Relaxed structures from a DFT study of Cl on an outer site of N in free-standing monolayer MoSi2N4

They can include metastable forms and reference structures, such as a clean host or a free molecule. Learned potentials proposed many of the starting structures, and made any amorphous part.

A slab (ClMo36N143Si72, net moment 2 μB), relaxed in HSE06:
252
Lattice="17.2989 0 0 -8.6494 14.9813 0 0 0 23" pbc="T T F"
N 1.442 0.832 7.735
N 4.325 0.833 7.727
N 7.207 0.833 7.727
N 10.091 0.832 7.722
N 12.975 0.833 7.727
N 15.857 0.833 7.727
N -0.001 3.329 7.727
N 2.884 3.329 7.727
N 5.766 3.329 7.726
N 8.649 3.329 7.721
N 11.533 3.329 7.721
N 14.416 3.329 7.726
N -1.441 5.825 7.727
N 1.442 5.827 7.723
N 4.324 5.825 7.727
N 7.208 5.826 7.721
N 10.091 5.826 7.719
N 12.974 5.826 7.721
N -2.883 8.323 7.722
N 0 8.323 7.723
N 2.883 8.323 7.723
N 5.766 8.323 7.722
N 8.649 8.323 7.721
N 11.533 8.323 7.721
N -4.326 10.821 7.727
N -1.442 10.82 7.723
N 1.441 10.82 7.722
N 4.325 10.82 7.723
N 7.209 10.821 7.727
N 10.091 10.821 7.726
N -5.767 13.316 7.727
N -2.883 13.317 7.723
N 0 13.317 7.723
N 2.883 13.317 7.723
N 5.766 13.317 7.723
N 8.65 13.316 7.727
Si -0.002 1.666 8.223
Si 2.885 1.666 8.223
Si 5.768 1.666 8.224
Si 8.65 1.665 8.221
Si 11.532 1.665 8.221
Si 14.414 1.666 8.224
Si -1.443 4.162 8.224
Si 1.442 4.164 8.219
Si 4.326 4.162 8.224
Si 7.209 4.162 8.22
Si 10.091 4.162 8.218
Si 12.973 4.162 8.22
Si -2.884 6.659 8.221
Si 0 6.66 8.222
Si 2.883 6.66 8.222
Si 5.767 6.659 8.221
Si 8.65 6.658 8.218
Si 11.532 6.658 8.218
Si -4.325 9.154 8.221
Si -1.442 9.155 8.222
Si 1.441 9.156 8.222
Si 4.325 9.155 8.222
Si 7.208 9.154 8.221
Si 10.091 9.154 8.22
Si -5.767 11.651 8.224
Si -2.882 11.651 8.222
Si 0 11.652 8.222
Si 2.883 11.652 8.222
Si 5.765 11.651 8.222
Si 8.65 11.651 8.224
Si -7.208 14.147 8.223
Si -4.323 14.148 8.219
Si -1.44 14.149 8.222
Si 1.442 14.149 8.222
Si 4.323 14.149 8.222
Si 7.206 14.148 8.218
N -0.007 1.669 9.961
N 2.89 1.669 9.961
N 5.766 1.669 9.961
N 8.65 1.666 9.955
N 11.532 1.666 9.954
N 14.416 1.669 9.961
N -1.446 4.159 9.961
N 1.442 4.165 9.954
N 4.329 4.159 9.961
N 7.209 4.162 9.954
N 10.091 4.162 9.952
N 12.973 4.162 9.954
N -2.885 6.659 9.955
N -0.001 6.66 9.956
N 2.884 6.66 9.956
N 5.768 6.659 9.955
N 8.65 6.658 9.952
N 11.532 6.658 9.952
N -4.325 9.154 9.955
N -1.442 9.155 9.955
N 1.441 9.156 9.955
N 4.325 9.155 9.955
N 7.208 9.154 9.955
N 10.091 9.154 9.954
N -5.771 11.65 9.961
N -2.882 11.651 9.956
N 0 11.652 9.955
N 2.883 11.652 9.955
N 5.765 11.651 9.956
N 8.654 11.65 9.961
N -7.208 14.141 9.961
N -4.321 14.147 9.954
N -1.44 14.149 9.956
N 1.441 14.149 9.955
N 4.323 14.149 9.956
N 7.204 14.147 9.954
Mo 5.773 0 11.183
Mo 8.652 0 11.182
Mo 11.53 0 11.182
Mo 14.409 0 11.183
Mo 1.441 2.507 11.172
Mo 4.333 2.502 11.196
Mo 7.214 2.5 11.183
Mo 10.091 2.499 11.181
Mo 12.968 2.5 11.183
Mo 15.849 2.502 11.196
Mo -0.003 5 11.183
Mo 2.886 5 11.183
Mo 5.772 4.998 11.183
Mo 8.652 4.995 11.18
Mo 11.53 4.995 11.18
Mo 14.41 4.998 11.183
Mo -1.443 7.493 11.183
Mo 1.442 7.494 11.183
Mo 4.326 7.493 11.182
Mo 7.209 7.49 11.181
Mo 10.091 7.488 11.18
Mo 12.973 7.49 11.181
Mo -2.882 9.986 11.183
Mo 0 9.988 11.182
Mo 2.883 9.988 11.182
Mo 5.765 9.986 11.182
Mo 8.648 9.981 11.183
Mo 11.534 9.981 11.183
Mo -4.321 12.479 11.183
Mo -1.439 12.483 11.183
Mo 1.441 12.484 11.182
Mo 4.322 12.483 11.183
Mo 7.204 12.479 11.183
Mo 10.091 12.475 11.196
Mo -5.758 14.977 11.172
Mo 8.641 14.977 11.172
N 0.048 1.637 12.423
N 2.835 1.637 12.422
N 5.78 1.663 12.415
N 8.653 1.666 12.41
N 11.529 1.666 12.41
N 14.401 1.663 12.415
N -1.448 4.175 12.415
N 1.442 4.16 12.406
N 4.331 4.175 12.415
N 7.213 4.165 12.41
N 10.091 4.163 12.409
N 12.969 4.165 12.41
N -2.886 6.661 12.411
N -0.001 6.661 12.412
N 2.884 6.661 12.412
N 5.769 6.661 12.41
N 8.651 6.658 12.409
N 11.531 6.658 12.409
N 10.091 9.149 12.41
N -4.324 9.152 12.411
N -1.441 9.156 12.412
N 1.441 9.157 12.411
N 4.324 9.156 12.412
N 7.207 9.152 12.41
N -5.758 11.641 12.415
N -2.882 11.65 12.412
N 5.765 11.65 12.412
N 8.641 11.641 12.415
N 0.001 11.652 12.411
N 2.882 11.652 12.411
N -4.326 14.15 12.405
N -1.439 14.149 12.412
N 1.442 14.149 12.412
N 4.322 14.149 12.412
N 7.209 14.15 12.405
N -7.208 14.205 12.422
Si -0.247 1.807 14.048
Si 3.13 1.808 14.047
Si -7.208 13.862 14.046
Si 5.836 1.675 14.138
Si 8.667 1.667 14.138
Si 11.515 1.667 14.138
Si 14.345 1.675 14.137
Si -1.485 4.217 14.138
Si 1.442 4.193 14.118
Si 4.369 4.217 14.138
Si 7.226 4.172 14.137
Si 10.091 4.165 14.137
Si 12.956 4.172 14.137
Si -2.894 6.672 14.138
Si -0.002 6.674 14.139
Si 2.885 6.675 14.139
Si 5.777 6.672 14.138
Si 8.653 6.656 14.137
Si 11.529 6.657 14.137
Si -4.318 9.139 14.138
Si 7.201 9.139 14.138
Si 10.091 9.134 14.137
Si -1.439 9.157 14.14
Si 1.441 9.161 14.14
Si 4.322 9.157 14.14
Si -5.74 11.586 14.138
Si -2.87 11.642 14.139
Si 0.004 11.65 14.14
Si 2.879 11.65 14.14
Si 5.753 11.642 14.139
Si 8.623 11.586 14.138
Si -4.298 14.133 14.118
Si -1.427 14.143 14.139
Si 1.442 14.146 14.14
Si 4.31 14.143 14.139
Si 7.181 14.134 14.118
N 4.378 0.832 14.648
N 10.091 0.828 14.649
N 15.804 0.832 14.648
N 5.779 3.337 14.646
N 8.655 3.33 14.645
N 11.527 3.33 14.645
N 14.403 3.337 14.646
N -0.026 3.376 14.648
N 2.909 3.376 14.648
N 1.442 5.834 14.646
N 7.211 5.83 14.645
N 10.091 5.826 14.645
N 12.971 5.83 14.645
N -2.879 8.325 14.649
N 0.002 8.329 14.648
N 2.881 8.329 14.648
N 5.762 8.325 14.649
N 8.647 8.318 14.645
N 11.535 8.318 14.645
N -1.436 10.819 14.648
N 1.441 10.82 14.647
N 4.319 10.819 14.648
N 10.091 10.805 14.647
N -5.739 13.271 14.648
N -2.877 13.313 14.646
N 0.004 13.312 14.648
N 2.879 13.312 14.648
N 5.76 13.313 14.646
N 8.622 13.271 14.648
N 7.236 0.826 14.655
N 12.946 0.826 14.655
N -1.45 5.853 14.655
N 4.333 5.853 14.655
N -4.305 10.799 14.655
N 7.188 10.799 14.655
Cl 1.441 0.834 15.281

A slab (ClMo36N143Si72, charge -2), relaxed in HSE06:
252
Lattice="17.2989 0 0 -8.6494 14.9813 0 0 0 23" pbc="T T F"
N 1.441 0.834 7.035
N 4.326 0.833 7.031
N 7.209 0.832 7.021
N 10.091 0.831 7.018
N 12.973 0.832 7.021
N 15.856 0.833 7.031
N -0.001 3.332 7.026
N 2.884 3.332 7.026
N 5.768 3.332 7.023
N 8.65 3.333 7.02
N 11.532 3.333 7.02
N 14.414 3.332 7.023
N -1.444 5.831 7.029
N 1.441 5.828 7.031
N 4.327 5.831 7.029
N 7.21 5.834 7.028
N 10.091 5.835 7.027
N 12.972 5.834 7.028
N -2.887 8.33 7.037
N -0.002 8.325 7.035
N 2.885 8.325 7.035
N 5.77 8.33 7.037
N 8.651 8.334 7.039
N 11.53 8.334 7.039
N -4.33 10.829 7.05
N -1.445 10.822 7.038
N 1.441 10.819 7.034
N 4.328 10.822 7.038
N 7.213 10.829 7.05
N -2.885 13.319 7.037
N -0.001 13.315 7.028
N 2.884 13.315 7.028
N 5.768 13.319 7.037
N 10.091 10.832 7.054
N -5.768 13.323 7.05
N 8.651 13.323 7.05
Si 0 1.666 7.545
Si 2.883 1.666 7.546
Si 5.767 1.665 7.537
Si 8.65 1.666 7.529
Si 11.532 1.666 7.529
Si 14.415 1.665 7.537
Si -1.442 4.163 7.539
Si 1.441 4.161 7.542
Si 4.325 4.163 7.539
Si 7.208 4.166 7.534
Si 10.091 4.167 7.531
Si 12.974 4.166 7.534
Si -2.884 6.664 7.543
Si -0.001 6.659 7.545
Si 2.884 6.659 7.545
Si 5.767 6.664 7.543
Si 8.65 6.668 7.542
Si 11.532 6.668 7.542
Si -1.443 9.158 7.548
Si 1.441 9.155 7.546
Si 4.326 9.158 7.548
Si -0.001 11.652 7.545
Si 2.884 11.652 7.545
Si -1.442 14.15 7.542
Si 1.441 14.148 7.536
Si 4.325 14.15 7.542
Si -4.328 9.165 7.555
Si 7.211 9.165 7.555
Si 10.091 9.168 7.557
Si -5.769 11.664 7.574
Si -2.886 11.657 7.555
Si 5.769 11.657 7.555
Si 8.652 11.664 7.574
Si -7.208 14.156 7.569
Si -4.326 14.153 7.559
Si 7.209 14.153 7.559
N -0.002 1.667 9.267
N 2.885 1.667 9.267
N 5.775 1.664 9.261
N 8.653 1.666 9.256
N 11.529 1.666 9.256
N 14.407 1.664 9.261
N -1.443 4.164 9.265
N 1.441 4.158 9.269
N 4.326 4.164 9.265
N 7.21 4.171 9.26
N 10.091 4.172 9.258
N 12.972 4.171 9.26
N -2.883 6.663 9.271
N 0 6.654 9.272
N 2.883 6.654 9.272
N 5.766 6.663 9.271
N 8.65 6.672 9.27
N 11.532 6.672 9.27
N -4.327 9.166 9.282
N -1.441 9.154 9.276
N 1.441 9.151 9.274
N 4.324 9.154 9.276
N 7.21 9.166 9.282
N 10.091 9.173 9.284
N 0 11.649 9.273
N 2.883 11.649 9.273
N -5.774 11.674 9.301
N -2.884 11.655 9.282
N 5.767 11.655 9.282
N 8.657 11.674 9.301
N -4.322 14.149 9.283
N -1.439 14.146 9.269
N 1.441 14.146 9.264
N 4.322 14.146 9.269
N 7.205 14.149 9.283
N -7.208 14.161 9.295
Mo 0.003 0.011 10.518
Mo 2.88 0.011 10.518
Mo 5.772 0.003 10.504
Mo 8.652 0.001 10.495
Mo 11.53 0.001 10.495
Mo 14.41 0.002 10.504
Mo 1.441 2.493 10.503
Mo 4.332 2.497 10.492
Mo 7.216 2.503 10.487
Mo 10.091 2.504 10.485
Mo 12.966 2.503 10.487
Mo 15.85 2.497 10.492
Mo -2.884 4.995 10.498
Mo 0.001 4.985 10.504
Mo 2.882 4.985 10.504
Mo 5.767 4.995 10.498
Mo 8.651 5.004 10.493
Mo 11.531 5.004 10.493
Mo -4.324 7.498 10.506
Mo -1.44 7.487 10.505
Mo 1.441 7.483 10.505
Mo 4.323 7.487 10.505
Mo 7.207 7.498 10.506
Mo 10.091 7.504 10.506
Mo -5.768 10.004 10.521
Mo -2.882 9.99 10.511
Mo 0.001 9.983 10.506
Mo 2.882 9.983 10.506
Mo 5.765 9.99 10.511
Mo 8.651 10.004 10.521
Mo -4.324 12.493 10.523
Mo -1.439 12.484 10.507
Mo 1.441 12.482 10.502
Mo 4.322 12.484 10.507
Mo 7.207 12.493 10.523
Mo -7.208 12.524 10.557
N -0.028 1.673 11.717
N 2.911 1.672 11.717
N 5.792 1.675 11.72
N 8.659 1.673 11.717
N 11.523 1.673 11.717
N 14.39 1.675 11.72
N 1.441 4.145 11.734
N -1.445 4.153 11.731
N 4.328 4.153 11.731
N 7.215 4.167 11.722
N 10.091 4.169 11.72
N 12.967 4.167 11.722
N 0.002 6.647 11.735
N 2.881 6.647 11.735
N -2.882 6.655 11.734
N 5.765 6.655 11.734
N 8.65 6.665 11.732
N 11.532 6.665 11.732
N -1.438 9.149 11.738
N 1.441 9.146 11.737
N 4.321 9.149 11.738
N -4.322 9.158 11.742
N 7.205 9.158 11.742
N 10.091 9.165 11.746
N 0.003 11.648 11.736
N 2.88 11.648 11.736
N -2.875 11.65 11.743
N 5.758 11.65 11.743
N -4.312 14.16 11.748
N -1.432 14.151 11.732
N 1.441 14.15 11.728
N 4.315 14.151 11.732
N 7.195 14.16 11.748
N -5.763 11.666 11.761
N 8.646 11.666 11.761
N -7.208 14.235 11.805
Si 8.667 1.666 13.449
Si 11.515 1.666 13.449
Si -0.045 1.473 13.477
Si 2.928 1.473 13.477
Si 5.824 1.662 13.457
Si 14.358 1.662 13.457
Si -1.425 4.101 13.47
Si 1.441 4.056 13.478
Si 4.308 4.101 13.47
Si 7.213 4.166 13.455
Si 10.091 4.171 13.452
Si 12.969 4.166 13.455
Si -2.875 6.641 13.469
Si 0.008 6.612 13.471
Si 2.875 6.612 13.471
Si 5.758 6.641 13.469
Si 8.649 6.671 13.465
Si 11.533 6.671 13.465
Si -1.437 9.136 13.472
Si 1.441 9.128 13.47
Si 4.32 9.136 13.472
Si -4.325 9.168 13.478
Si 7.208 9.168 13.478
Si 10.091 9.186 13.482
Si -2.885 11.649 13.481
Si 0.001 11.637 13.47
Si 2.882 11.637 13.47
Si 5.768 11.649 13.481
Si -5.782 11.722 13.509
Si 8.665 11.722 13.509
Si -4.335 14.146 13.505
Si -1.436 14.141 13.468
Si 1.441 14.14 13.462
Si 4.319 14.141 13.468
Si 7.218 14.146 13.505
Si -7.208 14.577 13.743
N 4.468 0.82 13.988
N 7.259 0.826 13.958
N 10.091 0.827 13.959
N 12.923 0.826 13.958
N 15.714 0.82 13.987
N -0.005 3.231 13.958
N 2.888 3.23 13.958
N 5.79 3.327 13.959
N 8.658 3.333 13.954
N 11.524 3.333 13.954
N 14.392 3.327 13.959
N -1.439 5.787 13.966
N 1.441 5.761 13.965
N 4.322 5.787 13.966
N 7.213 5.828 13.966
N 10.091 5.833 13.964
N 12.969 5.828 13.966
N -2.882 8.31 13.972
N 0.003 8.289 13.971
N 2.88 8.289 13.971
N 5.765 8.31 13.972
N 8.651 8.33 13.975
N 11.531 8.33 13.975
N -4.326 10.824 13.978
N -1.435 10.8 13.974
N 1.441 10.797 13.972
N 4.318 10.8 13.974
N 7.209 10.824 13.978
N 10.091 10.836 13.986
N -5.758 13.347 14.002
N -2.859 13.303 13.972
N 0.008 13.302 13.968
N 2.875 13.302 13.968
N 5.742 13.303 13.972
N 8.641 13.347 14.002
Cl 1.441 0.153 15.982

A slab (ClMo36N143Si72, charge -2), relaxed in HSE06:
252
Lattice="17.2989 0 0 -8.6494 14.9813 0 0 0 23" pbc="T T F"
N 1.441 0.835 7.035
N 4.326 0.834 7.031
N 7.209 0.833 7.021
N 10.091 0.832 7.018
N 12.973 0.833 7.021
N 15.856 0.834 7.031
N -0.001 3.333 7.026
N 2.884 3.333 7.026
N 5.768 3.334 7.024
N 8.65 3.334 7.02
N 11.532 3.334 7.02
N 14.414 3.334 7.024
N -1.444 5.832 7.029
N 1.441 5.83 7.032
N 4.327 5.832 7.029
N 7.21 5.835 7.028
N 10.091 5.836 7.027
N 12.972 5.835 7.028
N -2.887 8.331 7.037
N -0.002 8.326 7.035
N 2.885 8.326 7.035
N 5.77 8.331 7.037
N 8.651 8.335 7.039
N 11.53 8.335 7.039
N -4.331 10.83 7.05
N -1.445 10.824 7.038
N 1.441 10.821 7.034
N 4.328 10.824 7.038
N 7.213 10.83 7.05
N -2.885 13.32 7.037
N -0.001 13.317 7.028
N 2.883 13.317 7.028
N 5.768 13.32 7.037
N 10.091 10.833 7.054
N -5.768 13.324 7.05
N 8.651 13.324 7.05
Si 0 1.667 7.546
Si 2.883 1.667 7.546
Si 5.767 1.667 7.537
Si 8.65 1.667 7.529
Si 11.532 1.667 7.529
Si 14.415 1.667 7.537
Si -1.442 4.164 7.539
Si 1.441 4.162 7.543
Si 4.325 4.164 7.539
Si 7.208 4.168 7.534
Si 10.091 4.169 7.531
Si 12.974 4.168 7.534
Si -2.885 6.665 7.543
Si -0.001 6.66 7.545
Si 2.884 6.66 7.545
Si 5.767 6.665 7.543
Si 8.65 6.669 7.542
Si 11.532 6.669 7.542
Si -1.444 9.16 7.548
Si 1.441 9.157 7.546
Si 4.326 9.16 7.548
Si -0.001 11.654 7.545
Si 2.884 11.654 7.545
Si 1.441 14.15 7.536
Si -1.443 14.151 7.542
Si 4.325 14.151 7.542
Si -4.328 9.166 7.555
Si 7.21 9.166 7.555
Si 10.091 9.169 7.557
Si -5.769 11.665 7.574
Si -2.886 11.659 7.555
Si 5.769 11.659 7.555
Si 8.652 11.665 7.574
Si -7.208 14.158 7.569
Si -4.326 14.154 7.559
Si 7.209 14.154 7.559
N -0.002 1.668 9.268
N 2.885 1.668 9.267
N 5.775 1.666 9.261
N 8.653 1.667 9.256
N 11.529 1.667 9.256
N 14.407 1.666 9.261
N -1.443 4.165 9.265
N 1.441 4.159 9.269
N 4.326 4.165 9.265
N 7.21 4.172 9.26
N 10.091 4.174 9.258
N 12.971 4.172 9.26
N -2.883 6.665 9.271
N 0 6.656 9.272
N 2.882 6.656 9.272
N 5.766 6.665 9.271
N 8.65 6.673 9.27
N 11.532 6.673 9.27
N -4.327 9.167 9.282
N -1.441 9.156 9.276
N 1.441 9.152 9.274
N 4.324 9.156 9.276
N 7.21 9.167 9.282
N 10.091 9.174 9.284
N 0 11.65 9.273
N 2.883 11.65 9.273
N -5.774 11.675 9.301
N -2.884 11.656 9.282
N 5.767 11.656 9.282
N 8.656 11.675 9.301
N -1.439 14.148 9.269
N 1.441 14.147 9.264
N 4.322 14.148 9.269
N -7.208 14.162 9.295
N -4.322 14.15 9.283
N 7.205 14.15 9.283
Mo 0.003 0.012 10.519
Mo 2.88 0.012 10.519
Mo 5.771 0.004 10.504
Mo 8.652 0.003 10.495
Mo 11.53 0.003 10.495
Mo 14.41 0.004 10.504
Mo 1.441 2.495 10.503
Mo 4.332 2.499 10.492
Mo 7.216 2.504 10.487
Mo 10.091 2.505 10.485
Mo 12.966 2.504 10.487
Mo 15.85 2.499 10.492
Mo -2.884 4.997 10.498
Mo 0.001 4.987 10.504
Mo 2.882 4.987 10.504
Mo 5.767 4.997 10.498
Mo 8.65 5.005 10.493
Mo 11.531 5.005 10.493
Mo -4.324 7.499 10.506
Mo -1.44 7.488 10.505
Mo 1.441 7.484 10.505
Mo 4.323 7.488 10.505
Mo 7.207 7.499 10.506
Mo 10.091 7.505 10.506
Mo -5.768 10.006 10.521
Mo -2.882 9.991 10.511
Mo 0.001 9.985 10.506
Mo 2.882 9.985 10.506
Mo 5.765 9.991 10.511
Mo 8.651 10.006 10.521
Mo -4.325 12.495 10.523
Mo -1.44 12.486 10.507
Mo 1.441 12.484 10.502
Mo 4.322 12.486 10.507
Mo 7.207 12.495 10.523
Mo -7.208 12.525 10.557
N -0.028 1.674 11.717
N 2.911 1.674 11.717
N 5.791 1.676 11.72
N 8.659 1.674 11.717
N 11.523 1.674 11.717
N 14.39 1.676 11.72
N 1.441 4.147 11.735
N -1.445 4.154 11.731
N 4.328 4.154 11.731
N 7.215 4.168 11.722
N 10.091 4.171 11.72
N 12.967 4.168 11.722
N 0.002 6.648 11.735
N 2.881 6.648 11.735
N -2.882 6.657 11.735
N 5.765 6.657 11.735
N 8.65 6.666 11.732
N 11.532 6.666 11.732
N 1.441 9.148 11.737
N -4.322 9.159 11.742
N -1.438 9.15 11.738
N 4.321 9.15 11.738
N 7.205 9.159 11.742
N 10.091 9.166 11.746
N 0.003 11.649 11.736
N 2.88 11.649 11.736
N -2.875 11.652 11.743
N 5.758 11.652 11.743
N -4.313 14.161 11.748
N -1.432 14.153 11.732
N 1.441 14.152 11.728
N 4.315 14.153 11.732
N 7.195 14.161 11.748
N -5.763 11.667 11.761
N 8.646 11.667 11.761
N -7.208 14.236 11.805
Si 8.667 1.667 13.449
Si 11.515 1.667 13.449
Si -0.045 1.474 13.477
Si 2.928 1.474 13.477
Si 5.824 1.663 13.457
Si 14.358 1.663 13.457
Si -1.425 4.103 13.47
Si 1.441 4.057 13.478
Si 4.308 4.102 13.47
Si 7.212 4.167 13.455
Si 10.091 4.172 13.452
Si 12.969 4.167 13.455
Si -2.875 6.643 13.469
Si 0.008 6.613 13.471
Si 2.875 6.613 13.471
Si 5.758 6.643 13.469
Si 8.649 6.672 13.465
Si 11.532 6.672 13.465
Si -1.437 9.138 13.472
Si 1.441 9.13 13.47
Si 4.32 9.138 13.472
Si -4.326 9.169 13.478
Si 7.208 9.169 13.478
Si 10.091 9.187 13.482
Si -2.885 11.65 13.481
Si 0.001 11.638 13.47
Si 2.882 11.638 13.47
Si 5.768 11.65 13.481
Si -5.782 11.724 13.509
Si 8.664 11.724 13.509
Si -4.336 14.148 13.505
Si -1.436 14.142 13.468
Si 1.441 14.141 13.462
Si 4.319 14.142 13.468
Si 7.219 14.148 13.505
Si -7.208 14.578 13.743
N 4.468 0.821 13.988
N 7.259 0.828 13.958
N 10.091 0.828 13.959
N 12.923 0.828 13.959
N 15.714 0.821 13.988
N -0.005 3.232 13.958
N 2.888 3.232 13.958
N 5.79 3.329 13.959
N 8.657 3.334 13.954
N 11.524 3.334 13.954
N 14.391 3.329 13.959
N -1.439 5.789 13.966
N 1.441 5.762 13.965
N 4.322 5.789 13.966
N 7.213 5.829 13.966
N 10.091 5.834 13.964
N 12.969 5.829 13.966
N -2.882 8.311 13.972
N 0.003 8.29 13.971
N 2.88 8.29 13.971
N 5.765 8.311 13.972
N 8.651 8.331 13.975
N 11.531 8.331 13.975
N -4.326 10.825 13.978
N -1.435 10.802 13.974
N 1.441 10.798 13.972
N 4.318 10.802 13.974
N 7.209 10.825 13.978
N 10.091 10.837 13.986
N -5.759 13.348 14.002
N -2.86 13.305 13.972
N 0.008 13.304 13.968
N 2.875 13.304 13.968
N 5.742 13.305 13.972
N 8.642 13.348 14.002
Cl 1.441 0.155 15.982
